Relaxed surfaces of Ca4Ga6O13 (I-43m)

Miller indices refer to the conventional cell with roughly a = 8.9 Å. A slab's termination, or an adsorbate's site, needn't be the most stable one. Unless it was free, the lattice is the bulk crystal's, which may come from another functional.

A (211) slab (12 Ca, 18 Ga and 39 O atoms), relaxed in r2SCAN with the first 26 atoms held:
69
Lattice="7.7854 0 0 0 12.7135 0 0 0 26.0302" pbc="T T F"
O 3.241 3.406 11.18
O 3.241 9.307 11.18
O 3.493 6.357 11.396
Ca 7.008 6.357 11.676
Ca 1.818 1.905 12.047
Ca 1.818 10.809 12.047
O 6.088 1.663 12.187
Ga 3.893 4.768 12.229
Ga 3.893 7.946 12.229
O 6.088 11.051 12.187
O 5.716 4.694 12.45
O 5.716 8.019 12.45
O 2.595 0 13.147
Ca 4.928 0 13.147
Ga 6.488 3.178 13.147
O 0.526 3.406 13.1
O 0.526 9.307 13.1
Ga 6.488 9.535 13.147
O 0.646 6.357 13.41
O 3.121 4.613 13.89
O 3.121 8.1 13.89
Ga 1.298 4.768 14.064
Ga 1.298 7.946 14.064
O 5.836 2.95 14.85
O 5.836 9.763 14.85
O 6.088 0 15.066
O 1.25 0.531 7.678
Ca 4.174 0.092 8.259
O 1.136 3.889 8.433
Ca 6.843 4.549 8.474
Ga 1.519 2.157 8.556
O 3.183 7.978 8.591
O 3.357 2.024 8.723
O 4.451 5.101 8.835
Ca 5.282 7.308 9.075
O 2.831 11.323 9.149
Ga 1.137 12.153 9.118
Ca 2.203 6.045 9.269
O 5.368 9.706 9.302
Ga 3.468 9.576 9.388
O 5.975 2.799 9.474
O 7.37 6.389 9.498
Ga 4.208 3.428 9.562
O 5.772 12.622 9.749
O 0.71 1.197 10.181
O 0.321 10.953 10.177
Ga 6.263 10.919 10.335
Ga 6.603 1.401 10.434
Ca 1.683 0.196 15.285
Ca 4.526 8.104 15.697
Ca 4.26 4.456 15.81
O 1.223 4.808 15.853
O 0.862 7.993 15.91
Ga 6.516 11.125 15.875
Ga 6.496 1.636 15.955
O 0.582 11.092 16.045
O 0.517 1.808 16.132
O 5.342 6.26 16.31
Ga 1.403 9.578 16.443
Ca 7.417 5.982 16.976
O 3.095 9.656 17.016
Ga 1.047 3.373 17.055
O 3.104 12.651 17.129
O 2.916 2.989 17.179
Ga 4.046 11.15 17.359
Ga 3.887 1.569 17.475
O 5.748 10.815 17.515
O 5.62 1.535 17.552
O 7.749 4.19 18.171

A (110) slab (8 Ca, 12 Ga and 26 O atoms), relaxed in r2SCAN with the first 18 atoms held:
46
Lattice="7.7854 0 0 -2.5951 7.3401 0 0 0 27.7335" pbc="T T F"
Ga 6.488 0.918 12.278
Ga -1.298 6.423 12.278
O 0.526 0.744 12.432
O 6.088 2.71 12.351
O 0.526 6.643 12.351
Ca 1.818 2.571 12.593
O 5.836 5.374 13.639
O 3.121 7.293 13.639
Ga 3.893 0 13.867
Ga -1.298 3.67 13.867
O 3.241 1.703 14.095
O 0.526 3.623 14.095
Ca 4.413 6.241 15.141
O 3.121 4.414 15.301
O 5.716 2.973 15.383
O 0.898 6.38 15.383
Ga 3.893 2.753 15.456
Ga 1.298 4.588 15.456
O 5.637 0.444 7.632
Ga 2.897 6.066 7.999
O 1.45 5.258 8.571
O 4.446 5.265 8.567
O 0.62 0.775 8.857
Ga 6.525 1.215 9.023
Ca 1.114 3.103 9.078
Ga -2.097 6.395 9.227
O 6.664 2.962 9.28
Ca 4.963 3.665 10.519
O 5.981 0.234 10.587
O -1.487 5.557 10.673
O 2.548 3.649 10.815
Ca 1.88 5.809 10.8
Ca -0.716 2.139 16.934
O 5.143 7.319 16.918
O 3.703 1.887 17.06
O 0.79 3.904 17.147
Ca -0.228 7.335 17.214
Ga 3.093 2.725 18.506
O 1.474 6.632 18.453
Ga 1.335 4.886 18.71
Ca 3.709 6.773 18.655
O 3.215 4.445 18.877
O 1.851 1.595 19.166
O 6.64 1.588 19.163
Ga 0.302 2.396 19.735
O 0.447 4.114 20.101

A (211) slab (12 Ca, 18 Ga and 39 O atoms), relaxed in r2SCAN with the first 23 atoms held:
69
Lattice="7.7854 0 0 0 12.7135 0 0 0 25.2443" pbc="T T F"
O 3.241 3.406 11.18
O 3.241 9.307 11.18
O 3.493 6.357 11.396
Ca 7.008 6.357 11.676
Ca 1.818 1.905 12.047
Ca 1.818 10.809 12.047
O 6.088 1.663 12.187
Ga 3.893 4.768 12.229
Ga 3.893 7.946 12.229
O 6.088 11.051 12.187
O 5.716 4.694 12.45
O 5.716 8.019 12.45
O 2.595 0 13.147
Ca 4.928 0 13.147
Ga 6.488 3.178 13.147
O 0.526 3.406 13.1
O 0.526 9.307 13.1
Ga 6.488 9.535 13.147
O 0.646 6.357 13.41
O 3.121 4.613 13.89
O 3.121 8.1 13.89
Ga 1.298 4.768 14.064
Ga 1.298 7.946 14.064
O 1.455 0 7.784
O 0.406 3.107 7.816
O 0.406 9.607 7.816
Ca 3.93 0 8.236
Ca 6.637 4.565 8.437
Ca 6.637 8.149 8.437
Ga 1.238 1.676 8.523
Ga 1.238 11.038 8.523
O 4.201 4.859 8.559
O 4.201 7.854 8.559
O 3.074 1.911 8.776
O 3.074 10.803 8.776
Ca 2.757 6.357 9.173
Ga 3.981 3.315 9.461
O 7.564 6.357 9.5
Ga 3.981 9.398 9.461
O 5.777 2.923 9.58
O 5.777 9.791 9.58
O 5.653 0 9.801
O 0.558 1.524 10.286
O 0.558 11.19 10.286
Ga 6.524 1.515 10.38
Ga 6.524 11.199 10.38
O 5.871 3.042 14.896
O 5.871 9.671 14.896
Ca 1.436 0 15.062
O 6.214 0 15.077
Ca 7.089 6.357 15.644
Ca 4.285 4.385 15.825
Ca 4.285 8.328 15.825
O 0.86 4.728 15.896
O 0.86 7.986 15.896
Ga 6.348 1.616 15.951
Ga 6.348 11.098 15.951
O 0.405 1.655 16.225
O 5.096 6.357 16.21
O 0.405 11.059 16.225
O 3.228 0 16.439
Ga 1.256 3.137 16.588
Ga 1.256 9.576 16.588
O 2.9 2.987 17.225
O 2.9 9.726 17.225
O 5.476 1.929 17.504
O 5.476 10.784 17.504
Ga 3.781 1.381 17.567
Ga 3.781 11.333 17.567

A (321) slab (20 Ca, 30 Ga and 65 O atoms), relaxed in r2SCAN with the first 45 atoms held:
115
Lattice="7.7854 0 0 -2.5951 19.4202 0 0 0 27.5506" pbc="T T F"
O 3.241 0.942 11.545
O 3.493 15.195 11.576
O 5.836 10.354 11.89
O 0.526 8.551 12.032
O 5.716 13.31 12.143
Ca -0.778 18.724 12.113
Ga 6.488 8.67 12.232
Ga 3.893 13.525 12.232
O 3.493 18.46 12.204
O 3.493 3.799 12.315
Ca 7.008 3.746 12.59
O 3.241 6.737 12.66
O 0.526 11.975 12.691
Ga 3.893 2.081 12.833
Ga -1.298 11.791 12.833
O 0 16.646 12.833
Ca 2.333 16.646 12.833
O 5.716 1.967 13.036
Ga 6.488 0.347 13.433
O 0.526 0.579 13.43
Ga 3.893 5.202 13.433
O 5.716 5.232 13.664
Ca 1.818 8.048 13.796
O 3.241 13.427 13.948
O 6.088 8.259 13.979
O 0.646 3.418 14.292
O 3.121 1.615 14.435
O 0.526 6.374 14.546
Ca 1.818 11.788 14.515
Ga 1.298 1.734 14.635
Ga 6.488 6.589 14.635
O 6.088 11.524 14.607
O 3.493 16.283 14.718
Ca -0.778 16.23 14.992
O 3.121 5.04 15.094
O 3.241 19.221 15.063
Ga 1.298 4.855 15.235
O 2.595 9.71 15.235
Ca 4.928 9.71 15.235
Ga 3.893 14.565 15.235
O 5.716 14.451 15.438
Ga -1.298 12.831 15.836
O 0.526 13.064 15.833
Ga 3.893 17.686 15.836
O -2.069 17.717 16.067
O -1.722 18.09 7.513
Ca 1.919 17.946 8.11
Ga 1.262 0.18 8.507
O 0.752 1.828 8.644
O 2.896 14.469 8.554
O 0.414 16.279 8.749
Ga -1.371 16.921 8.823
O 0.47 19.326 8.834
Ga 1.232 14.703 9.083
Ca 6.611 2.644 9.225
O 0.291 7.611 9.231
O 4.309 2.785 9.347
O 5.757 0.415 9.512
O 5.693 15.427 9.564
O 3.233 17.106 9.59
Ca 6.521 6.158 9.741
O 4.083 5.755 9.805
Ga 3.886 15.414 9.767
Ga 4.015 1.11 9.857
O 1.101 10.648 9.85
Ca 2.715 4.088 10.088
Ga 1.099 8.835 10.236
O -1.909 18.331 10.189
Ca 4.169 10.399 10.39
O 0.582 13.668 10.372
Ga 4.018 18.53 10.438
O -0.344 4.244 10.503
O 2.938 8.662 10.519
Ga 3.827 7.121 10.924
O 5.575 7.737 11.015
Ga 1.274 12.008 10.979
O 3.106 12.133 11.348
Ca -0.873 14.997 11.437
Ca 4.288 1.003 16.215
O 1.057 1.323 16.387
O 5.871 6.558 16.407
Ca 4.675 4.602 16.673
O 3.071 14.048 16.84
Ga 1.267 14.316 16.988
O 0.455 15.936 16.973
O 0.864 4.432 17.068
Ca 1.52 9.311 17.143
O -1.185 9.374 17.065
O 5.381 2.666 17.198
Ga -1.456 19.067 17.19
O 0.383 18.852 17.268
O 3.075 17.448 17.406
O 5.879 12.272 17.506
Ga 6.67 7.606 17.663
Ca 7.387 2.157 17.773
Ga 1.521 5.823 17.899
Ga 1.323 17.42 17.851
O 0.703 7.391 17.951
Ga -1.124 10.792 18.261
O 3.246 5.898 18.387
Ca 4.577 13.927 18.52
O 0.704 10.83 18.575
O -2.582 19.372 18.602
O 3.273 9.04 18.74
O 0.865 13.861 18.817
Ga 4.084 7.404 18.866
Ga 1.546 12.279 19.101
O 5.787 7.302 19.237
Ca 4.066 17.534 19.345
Ga 4.094 10.483 19.484
Ca -0.263 15.723 19.535
O 5.348 15.694 19.458
O 3.253 12.078 19.586
O 1.486 17.035 19.614
O 5.799 10.553 19.855

A (310) slab (16 Ca, 24 Ga and 52 O atoms), relaxed in r2SCAN with the first 35 atoms held:
92
Lattice="8.9898 0 0 -4.4949 14.2141 0 0 0 26.355" pbc="T T F"
O 8.079 1.283 11.096
Ca 5.842 1.139 11.168
O -1.233 8.565 11.264
Ca 3.148 10.52 11.456
O 0.911 10.591 11.6
Ga -2.247 7.107 11.738
Ga 2.247 7.107 11.738
O 0.911 3.623 11.876
Ca 3.148 3.695 12.02
O -1.233 5.649 12.212
Ca -3.148 13.075 12.308
Ga 0 2.132 12.449
Ga 0 9.239 12.449
O -0.911 12.931 12.38
O 3.262 5.853 12.62
O 1.233 7.989 12.992
O 1.233 0.947 13.123
O 5.728 7.581 13.196
O 4.495 11.371 13.159
O 5.728 0.54 13.327
O 7.757 2.675 13.699
Ga 4.495 6.396 13.87
O -0.911 9.812 13.939
Ga 0 13.503 13.87
Ca 5.842 9.668 14.011
O 3.262 2.879 14.107
Ca -1.347 4.834 14.299
O 5.406 4.906 14.443
Ga 2.247 1.421 14.581
Ga 6.742 1.421 14.581
O 0.911 12.151 14.719
Ca 3.148 12.223 14.863
O -1.233 14.178 15.055
O 3.584 7.245 15.222
Ca 1.347 7.389 15.15
O -2.926 11.792 7.604
O 1.865 4.016 7.98
O 7.446 0.208 8.441
Ca 2.002 6.121 8.369
O 4.066 6.502 8.431
O 3.625 0.008 8.551
Ca 3.219 2.103 8.622
Ga 4.732 11.344 8.709
Ga 0.426 3.322 8.766
Ga -1.971 12.867 8.756
O 1.006 1.647 8.981
O 2.933 11.348 8.957
Ga 2.111 12.956 8.97
O 5.142 9.616 9.3
Ca 5.646 4.837 9.399
Ca -1.659 9.478 9.357
O -0.891 4.335 9.467
Ga 8.825 0.42 9.64
Ga 4.496 7.869 9.567
O -1.147 11.536 9.773
O -3.708 13.009 9.928
O 6.003 6.905 10.104
O 4.542 3.04 10.24
O 1.257 6.173 10.451
O 1.334 13.197 10.55
O 3.224 8.338 10.804
Ga -0.016 4.991 11.059
Ga -0.001 12.062 11.093
Ga 4.463 3.53 15.311
Ga -0.032 10.698 15.31
O 7.841 0.179 15.404
O 1.422 9.63 15.709
O 5.813 2.419 15.797
O 1.331 1.838 16.029
O 0.018 5.53 15.99
O 5.399 9.452 16.167
O -1.231 11.254 16.535
Ga 4.419 7.983 16.705
Ga -0.01 0.781 16.773
O 3.548 4.202 16.824
Ca 0.993 3.696 17.051
O 3.19 11.526 17.139
Ga 2.431 9.9 17.16
Ca -1.2 13.528 17.251
O 5.425 6.698 17.448
Ga -2.095 9.817 17.383
O -3.618 13.474 17.383
O -0.994 8.435 17.489
Ga 4.901 5.004 17.707
Ca -1.349 6.358 17.703
O -0.542 2.118 17.845
O 3.014 8.393 17.826
Ga 4.85 11.831 17.833
Ca 6.222 2.055 18.082
O 4.732 0.501 18.222
O 6.332 4.33 18.442
O -3.073 10.726 18.67

A (110) slab (16 Ca, 24 Ga and 52 O atoms), relaxed in r2SCAN with the first 34 atoms held:
92
Lattice="7.7854 0 0 -2.5951 14.6803 0 0 0 27.7335" pbc="T T F"
Ca 7.008 1.1 11.962
Ca 1.818 8.44 11.962
O 5.716 2.927 12.123
O 0.526 10.267 12.123
O 3.493 0.96 12.204
O 0.526 4.367 12.204
O 6.088 8.3 12.204
O 3.121 11.707 12.204
Ga 3.893 2.753 12.278
Ga 6.488 4.588 12.278
Ga -1.298 10.093 12.278
Ga 1.298 11.928 12.278
O 0 0 13.867
Ca 2.333 0 13.867
O 3.241 3.407 13.867
Ca 1.818 5.141 13.867
O 6.088 5.42 13.867
O 2.595 7.34 13.867
Ca 4.928 7.34 13.867
O 5.836 10.747 13.867
Ca 4.413 12.481 13.867
O 0.898 12.761 13.867
O 3.493 0.96 15.529
Ga 3.893 2.753 15.456
O 0.526 4.367 15.529
Ga 6.488 4.588 15.456
O 6.088 8.3 15.529
Ga -1.298 10.093 15.456
O 3.121 11.707 15.529
Ga 1.298 11.928 15.456
O 5.716 2.927 15.61
O 0.526 10.267 15.61
Ca 7.008 1.1 15.771
Ca 1.818 8.44 15.771
Ca 4.078 1.66 7.5
O 1.644 1.925 7.537
O 6.079 0.601 7.828
O 5.23 3.452 7.927
Ca 7.249 2.594 7.957
Ga 1.543 0.912 9.015
O 3.023 6.706 9.013
O 3.738 12.131 9.031
Ga 3.919 13.985 8.996
O 5.69 7.935 9.129
O 3.305 0.485 9.232
O 0.79 4.581 9.158
O -2.001 14.047 9.229
Ca 4.459 4.765 9.351
Ga 1.335 6.224 9.392
Ga 3.98 8.207 9.399
Ca -0.932 12.247 9.547
O 0.585 1.958 10.318
O 0.529 7.401 10.45
O 3.172 9.422 10.388
Ga 3.853 11.222 10.578
Ga 1.283 3.59 10.687
Ga 6.477 7.346 10.682
O 3.23 14.457 10.706
Ga 1.422 14.59 10.774
O 3.089 3.786 10.948
O 5.674 11.018 10.925
O 5.804 5.673 10.961
O 0.566 12.959 10.982
O 3.089 3.786 16.786
O 5.804 5.673 16.772
O 5.674 11.018 16.809
O 0.566 12.959 16.751
Ga 1.283 3.59 17.047
O 3.23 14.457 17.028
Ga 1.422 14.59 16.959
Ga 6.477 7.346 17.051
Ga 3.853 11.222 17.156
O 0.529 7.401 17.284
O 3.172 9.422 17.346
O 0.585 1.958 17.416
Ca -0.932 12.247 18.187
Ga 1.335 6.224 18.342
Ga 3.98 8.207 18.334
Ca 4.459 4.765 18.382
O 3.305 0.485 18.502
O -2.001 14.047 18.504
O 0.79 4.581 18.576
O 5.69 7.935 18.605
Ga 1.543 0.912 18.718
O 3.023 6.706 18.721
O 3.738 12.131 18.702
Ga 3.919 13.985 18.737
Ca 7.249 2.594 19.777
O 5.23 3.452 19.807
O 6.079 0.601 19.906
Ca 4.078 1.66 20.233
O 1.644 1.925 20.196
